Relaxed crystal structures

Mo3Te5 (P63/mmc), relaxed in r2SCAN+rVV10:
{"group": "P6_3/mmc", "cell": {"a": 3.499, "c": 37.099}, "sites": [["Mo", "2c", "1/3", "2/3", 0.25], ["Mo", "4f", "1/3", "2/3", 0.0541], ["Te", "2a", 0, 0, 0], ["Te", "4e", 0, 0, 0.1019], ["Te", "4f", "1/3", "2/3", 0.7012]]}

Mo3Te5 (Cm), relaxed in r2SCAN+rVV10:
{"group": "Cm", "cell": {"a": 18.912, "b": 18.298, "c": 8.311, "beta": 120.73}, "sites": [["Mo", "2a", 0.8995, 0, 0], ["Mo", "2a", 0.1977, 0, -0.0014], ["Mo", "2a", 0.7517, 0, -0.0019], ["Mo", "2a", 0.4386, 0, -0.0052], ["Mo", "4b", 0.0473, 0.0881, 0.0007], ["Mo", "4b", 0.8965, 0.176, -0.0011], ["Mo", "4b", 0.7557, 0.1873, -0.0022], ["Mo", "4b", 0.1171, 0.2218, -0.0007], ["Mo", "4b", 0.2772, 0.1209, -0.0022], ["Mo", "4b", 0.9486, 0.3097, -0.0026], ["Mo", "4b", 0.1003, 0.3995, -0.0035], ["Te", "2a", 0.0593, 0, 0.273], ["Te", "2a", 0.9374, 0, 0.7287], ["Te", "2a", 0.3716, 0, 0.228], ["Te", "2a", 0.2675, 0, 0.766], ["Te", "2a", 0.7061, 0, 0.2517], ["Te", "2a", 0.5921, 0, 0.7423], ["Te", "4b", 0.8784, 0.0909, 0.2459], ["Te", "4b", 0.7678, 0.0906, 0.7518], ["Te", "4b", 0.2187, 0.1103, 0.2432], ["Te", "4b", 0.1087, 0.1102, 0.7552], ["Te", "4b", 0.0587, 0.2019, 0.2427], ["Te", "4b", 0.9494, 0.2007, 0.7558], ["Te", "4b", 0.8882, 0.2816, 0.2396], ["Te", "4b", 0.7798, 0.2818, 0.7559], ["Te", "4b", 0.0492, 0.4048, 0.2535], ["Te", "4b", 0.9336, 0.4037, 0.7378], ["Te", "4b", 0.22, 0.3117, 0.2705], ["Te", "4b", 0.0976, 0.3104, 0.7259]]}

Mo3Te5 (C2/m), relaxed in r2SCAN+rVV10:
{"group": "C2/m", "cell": {"a": 31.545, "b": 10.943, "c": 8.279, "beta": 120.19}, "sites": [["Mo", "8j", 0.0431, 0.1672, -0.0013], ["Mo", "4i", 0.5429, 0, -0.0013], ["Mo", "4i", 0.1329, 0, -0.0019], ["Mo", "8j", 0.1323, 0.3033, -0.0024], ["Mo", "8j", 0.2279, 0.1423, -0.0004], ["Mo", "4i", 0.3194, 0, 0.0018], ["Te", "4i", 0.0308, 0, 0.2317], ["Te", "8j", 0.0312, 0.3364, 0.2346], ["Te", "8j", 0.1366, 0.16, 0.2657], ["Te", "8j", 0.0656, 0.1598, 0.7295], ["Te", "4i", 0.6406, 0, 0.238], ["Te", "4i", 0.5771, 0, 0.7575], ["Te", "4i", 0.2313, 0, 0.2665], ["Te", "4i", 0.161, 0, 0.7322], ["Te", "8j", 0.235, 0.3234, 0.2449], ["Te", "8j", 0.1702, 0.3234, 0.752]]}

Mo3Te5 (P-1), relaxed in r2SCAN+rVV10:
{"group": "P-1", "cell": {"a": 7.118, "b": 7.03, "c": 9.153, "alpha": 101.94, "beta": 100.78, "gamma": 93.98}, "sites": [["Mo", "2i", 0.2494, 0.0702, 0.962], ["Mo", "2i", 0.97, 0.271, 0.0641], ["Mo", "2i", 0.1219, -0.0032, 0.2034], ["Te", "2i", 0.3973, 0.7814, 0.103], ["Te", "2i", 0.0884, 0.343, 0.8012], ["Te", "2i", 0.8405, 0.1855, 0.3214], ["Te", "2i", 0.3435, 0.353, 0.2271], ["Te", "2i", 0.3375, 0.1038, 0.4932]]}

Mo3Te5 (R-3m), relaxed in r2SCAN+rVV10:
{"group": "R-3m", "cell": {"a": 18.189, "c": 21.365}, "sites": [["Mo", "18h", 0.0837, 0.9163, -0.0016], ["Mo", "18h", 0.5428, 0.4572, 0.0017], ["Mo", "18h", 0.2682, 0.7318, -0.0027], ["Mo", "36i", 0.35, 0.0878, 0.0013], ["Te", "6c", 0, 0, 0.0722], ["Te", "36i", 0.2118, -0.0026, 0.0844], ["Te", "36i", 0.4015, -0.0021, 0.079], ["Te", "18h", 0.2061, 0.7939, 0.0879], ["Te", "18h", 0.205, 0.795, 0.9085], ["Te", "18h", 0.6024, 0.3976, 0.0891], ["Te", "18h", 0.6032, 0.3968, 0.9161]]}

Mo3Te5 (Pm), relaxed in r2SCAN+rVV10:
{"group": "Pm", "cell": {"a": 12.669, "b": 18.149, "c": 8.308, "beta": 120.69}, "sites": [["Mo", "2c", 0.0942, 0.0994, -0.0024], ["Mo", "2c", 0.105, 0.2833, 0], ["Mo", "1a", 0.3223, 0, -0.0017], ["Mo", "2c", 0.3222, 0.1863, -0.0014], ["Mo", "2c", 0.5581, 0.0863, -0.0014], ["Mo", "1a", 0.7726, 0, -0.0027], ["Mo", "2c", 0.205, 0.4121, 0.0006], ["Mo", "2c", 0.4368, 0.3165, 0.0012], ["Mo", "2c", 0.6737, 0.2187, 0.0014], ["Mo", "2c", 0.8852, 0.1202, -0.0002], ["Mo", "1b", 0.4329, 0.5, 0.0012], ["Mo", "2c", 0.6782, 0.4012, 0.0032], ["Mo", "2c", 0.8972, 0.2988, 0.0026], ["Mo", "1b", 0.9304, 0.5, 0.0057], ["Te", "1a", 0.0473, 0, 0.2228], ["Te", "1a", 0.8969, 0, 0.7733], ["Te", "2c", 0.0854, 0.199, 0.2547], ["Te", "2c", 0.9139, 0.1998, 0.7456], ["Te", "2c", 0.0984, 0.3952, 0.2343], ["Te", "2c", 0.9424, 0.3963, 0.7719], ["Te", "2c", 0.3312, 0.0962, 0.2617], ["Te", "2c", 0.1549, 0.0962, 0.7334], ["Te", "2c", 0.35, 0.2996, 0.2472], ["Te", "2c", 0.1849, 0.3003, 0.7524], ["Te", "1b", 0.3659, 0.5, 0.2717], ["Te", "1b", 0.184, 0.5, 0.7286], ["Te", "1a", 0.5691, 0, 0.2663], ["Te", "1a", 0.3896, 0, 0.7305], ["Te", "2c", 0.5758, 0.2017, 0.2356], ["Te", "2c", 0.4185, 0.2024, 0.7641], ["Te", "2c", 0.6038, 0.4053, 0.2602], ["Te", "2c", 0.4315, 0.4052, 0.744], ["Te", "2c", 0.8122, 0.1068, 0.2556], ["Te", "2c", 0.6411, 0.1084, 0.7434], ["Te", "2c", 0.8417, 0.3065, 0.2714], ["Te", "2c", 0.6624, 0.3072, 0.7341], ["Te", "1b", 0.85, 0.5, 0.2514], ["Te", "1b", 0.6865, 0.5, 0.7587]]}

Mo3Te5 (P-1), relaxed in r2SCAN+rVV10:
{"group": "P-1", "cell": {"a": 18.179, "b": 15.886, "c": 8.293, "alpha": 120.27, "beta": 89.96, "gamma": 96.68}, "sites": [["Mo", "2i", 0.3298, 0.0914, 0.0011], ["Mo", "2i", 0.5097, 0.0873, -0.0012], ["Mo", "2i", 0.7062, 0.0753, -0.0047], ["Mo", "2i", 0.906, 0.0779, -0.0026], ["Mo", "2i", 0.0901, 0.0895, -0.0002], ["Mo", "2i", 0.4451, 0.265, -0.002], ["Mo", "2i", 0.6292, 0.2629, -0.0027], ["Mo", "2i", 0.8238, 0.2596, -0.0037], ["Mo", "2i", 0.0065, 0.2613, -0.0033], ["Mo", "2i", 0.5596, 0.4554, -0.0004], ["Mo", "2i", 0.7465, 0.4588, -0.0001], ["Mo", "2i", 0.9316, 0.4554, -0.0012], ["Mo", "2i", 0.679, 0.6454, 0.0021], ["Mo", "2i", 0.8517, 0.6462, 0.0021], ["Mo", "2i", 0.7818, 0.8188, -0.0009], ["Te", "2i", 0.2095, 0.0822, 0.2274], ["Te", "2i", 0.4117, 0.0644, 0.2444], ["Te", "2i", 0.6024, 0.0663, 0.241], ["Te", "2i", 0.8021, 0.0388, 0.2226], ["Te", "2i", 0.0062, 0.0684, 0.253], ["Te", "2i", 0.337, 0.2874, 0.254], ["Te", "2i", 0.3224, 0.1506, 0.7443], ["Te", "2i", 0.5345, 0.2762, 0.2654], ["Te", "2i", 0.5199, 0.1332, 0.7307], ["Te", "2i", 0.7271, 0.2645, 0.2523], ["Te", "2i", 0.713, 0.1281, 0.7381], ["Te", "2i", 0.9187, 0.2678, 0.2626], ["Te", "2i", 0.9045, 0.1254, 0.7305], ["Te", "2i", 0.1196, 0.2861, 0.2527], ["Te", "2i", 0.1073, 0.1501, 0.7447], ["Te", "2i", 0.4474, 0.4676, 0.2356], ["Te", "2i", 0.435, 0.3417, 0.7617], ["Te", "2i", 0.6504, 0.4604, 0.2554], ["Te", "2i", 0.6369, 0.3247, 0.7421], ["Te", "2i", 0.8428, 0.4585, 0.2542], ["Te", "2i", 0.8287, 0.3228, 0.7416], ["Te", "2i", 0.0446, 0.4654, 0.2347], ["Te", "2i", 0.032, 0.3401, 0.7624], ["Te", "2i", 0.2478, 0.4873, 0.2668], ["Te", "2i", 0.2336, 0.345, 0.7296]]}

Mo3Te5 (P-1), relaxed in r2SCAN+rVV10:
{"group": "P-1", "cell": {"a": 18.186, "b": 16.688, "c": 8.277, "alpha": 118.44, "beta": 90.08, "gamma": 109.07}, "sites": [["Mo", "2i", 0.2492, 0.0901, -0.0012], ["Mo", "2i", 0.4305, 0.0874, -0.0004], ["Mo", "2i", 0.6226, 0.0845, -0.0021], ["Mo", "2i", 0.8181, 0.0789, -0.0017], ["Mo", "2i", 0.0051, 0.0816, -0.0023], ["Mo", "2i", 0.398, 0.2641, -0.0029], ["Mo", "2i", 0.5825, 0.2673, -0.0011], ["Mo", "2i", 0.7781, 0.264, -0.0015], ["Mo", "2i", 0.9586, 0.2589, -0.0041], ["Mo", "2i", 0.5511, 0.4566, 0.0002], ["Mo", "2i", 0.7393, 0.4619, 0.0021], ["Mo", "2i", 0.9232, 0.4568, 0.0002], ["Mo", "2i", 0.7085, 0.6477, 0.0044], ["Mo", "2i", 0.8821, 0.6508, 0.0048], ["Mo", "2i", 0.847, 0.8233, 0.0026], ["Te", "2i", 0.1307, 0.0835, 0.2305], ["Te", "2i", 0.3268, 0.0641, 0.2433], ["Te", "2i", 0.5194, 0.0633, 0.2372], ["Te", "2i", 0.7124, 0.0657, 0.2419], ["Te", "2i", 0.9066, 0.0398, 0.23], ["Te", "2i", 0.2938, 0.2849, 0.2509], ["Te", "2i", 0.253, 0.1497, 0.7428], ["Te", "2i", 0.4902, 0.2759, 0.2657], ["Te", "2i", 0.448, 0.1336, 0.731], ["Te", "2i", 0.6817, 0.2722, 0.2554], ["Te", "2i", 0.6404, 0.1363, 0.74], ["Te", "2i", 0.8743, 0.2688, 0.264], ["Te", "2i", 0.8304, 0.127, 0.7306], ["Te", "2i", 0.0742, 0.2782, 0.2492], ["Te", "2i", 0.034, 0.1437, 0.743], ["Te", "2i", 0.4403, 0.4659, 0.2345], ["Te", "2i", 0.4036, 0.3412, 0.7612], ["Te", "2i", 0.6433, 0.4639, 0.2581], ["Te", "2i", 0.603, 0.3283, 0.7423], ["Te", "2i", 0.8361, 0.4619, 0.2573], ["Te", "2i", 0.7945, 0.3268, 0.7432], ["Te", "2i", 0.0379, 0.4629, 0.2329], ["Te", "2i", -0.0006, 0.3389, 0.7621], ["Te", "2i", 0.2436, 0.4828, 0.2639], ["Te", "2i", 0.2012, 0.3421, 0.7274]]}

Mo3Te5 (P-1), relaxed in r2SCAN+rVV10:
{"group": "P-1", "cell": {"a": 18.19, "b": 16.687, "c": 12.73, "alpha": 51.21, "beta": 135.71, "gamma": 109.08}, "sites": [["Mo", "2i", 0.2498, 0.0896, 0.0013], ["Mo", "2i", 0.4307, 0.0866, 0.0009], ["Mo", "2i", 0.6245, 0.0844, 0.0041], ["Mo", "2i", 0.8195, 0.079, 0.0023], ["Mo", "2i", 0.0064, 0.0818, 0.0016], ["Mo", "2i", 0.3994, 0.2635, 0.0026], ["Mo", "2i", 0.5843, 0.2665, 0.0046], ["Mo", "2i", 0.7802, 0.2639, 0.0044], ["Mo", "2i", 0.9596, 0.2604, 0.0007], ["Mo", "2i", 0.552, 0.4561, 0.0022], ["Mo", "2i", 0.741, 0.4602, 0.0048], ["Mo", "2i", 0.924, 0.4561, 0.0021], ["Mo", "2i", 0.7083, 0.6467, 0.0006], ["Mo", "2i", 0.8823, 0.6487, 0.0021], ["Mo", "2i", 0.8464, 0.8226, -0.0002], ["Te", "2i", 0.2037, 0.9436, 0.2297], ["Te", "2i", 0.4031, 0.916, 0.2413], ["Te", "2i", 0.5943, 0.9191, 0.2375], ["Te", "2i", 0.7905, 0.919, 0.2438], ["Te", "2i", 0.9805, 0.9005, 0.2303], ["Te", "2i", 0.3757, 0.1323, 0.2556], ["Te", "2i", 0.1732, 0.3021, 0.7471], ["Te", "2i", 0.5766, 0.1135, 0.2697], ["Te", "2i", 0.3637, 0.2941, 0.7352], ["Te", "2i", 0.7667, 0.1179, 0.2626], ["Te", "2i", 0.5603, 0.2909, 0.7471], ["Te", "2i", 0.9608, 0.1099, 0.2674], ["Te", "2i", 0.7466, 0.2878, 0.736], ["Te", "2i", 0.1563, 0.1279, 0.2529], ["Te", "2i", 0.9528, 0.2961, 0.7478], ["Te", "2i", 0.5168, 0.3247, 0.2374], ["Te", "2i", 0.3285, 0.482, 0.7644], ["Te", "2i", 0.7277, 0.3088, 0.2628], ["Te", "2i", 0.5217, 0.4815, 0.7459], ["Te", "2i", 0.9208, 0.3077, 0.2615], ["Te", "2i", 0.7133, 0.4795, 0.7466], ["Te", "2i", 0.1143, 0.3236, 0.2354], ["Te", "2i", 0.9237, 0.4804, 0.7642], ["Te", "2i", 0.3295, 0.3246, 0.2664], ["Te", "2i", 0.1144, 0.5032, 0.7289]]}

Mo3Te5 (C2/m), relaxed in r2SCAN+rVV10:
{"group": "C2/m", "cell": {"a": 15.144, "b": 3.397, "c": 16.908, "beta": 111.02}, "sites": [["Mo", "4i", 0.0155, 0, 0.0873], ["Mo", "4i", 0.1469, 0, 0.3837], ["Mo", "4i", 0.4564, 0, 0.7561], ["Te", "4i", 0.1049, 0, 0.8257], ["Te", "4i", 0.1803, 0, 0.232], ["Te", "4i", 0.1973, 0, 0.5624], ["Te", "4i", 0.3808, 0, 0.9769], ["Te", "4i", 0.4895, 0, 0.6108]]}
